Relaxed crystal structures

CoNi2Cu (P4/mmm), relaxed in r2SCAN:
{"group": "P4/mmm", "cell": {"a": 3.628, "c": 3.322}, "sites": [["Co", "1a", 0, 0, 0], ["Cu", "1c", 0.5, 0.5, 0], ["Ni", "2e", 0, 0.5, 0.5]]}

NiPd (P4/mmm), relaxed in r2SCAN:
{"group": "P4/mmm", "cell": {"a": 2.69, "c": 3.565}, "sites": [["Ni", "1a", 0, 0, 0], ["Pd", "1d", 0.5, 0.5, 0.5]]}

Ni8Pd (I4/mmm), relaxed in r2SCAN:
{"group": "I4/mmm", "cell": {"a": 7.508, "c": 3.53}, "sites": [["Pd", "2a", 0, 0, 0], ["Ni", "8h", 0.3278, 0.3278, 0], ["Ni", "8i", 0.3383, 0, 0]]}

Ni7Pd (P4/mmm), relaxed in r2SCAN:
{"group": "P4/mmm", "cell": {"a": 5.036, "c": 3.513}, "sites": [["Pd", "1a", 0, 0, 0], ["Ni", "1c", 0.5, 0.5, 0], ["Ni", "2f", 0, 0.5, 0], ["Ni", "4k", 0.2584, 0.2584, 0.5]]}

CoNi6Cu (P4/mmm), relaxed in r2SCAN:
{"group": "P4/mmm", "cell": {"a": 2.458, "c": 14.107}, "sites": [["Co", "1a", 0, 0, 0], ["Cu", "1b", 0, 0, 0.5], ["Ni", "2h", 0.5, 0.5, 0.1248], ["Ni", "2g", 0, 0, 0.2499], ["Ni", "2h", 0.5, 0.5, 0.3708]]}

Ni6Pd (R-3), relaxed in r2SCAN:
{"group": "R-3", "cell": {"a": 6.646, "c": 6.167}, "sites": [["Pd", "3a", 0, 0, 0], ["Ni", "18f", 0.4313, 0.14, 0.9934]]}
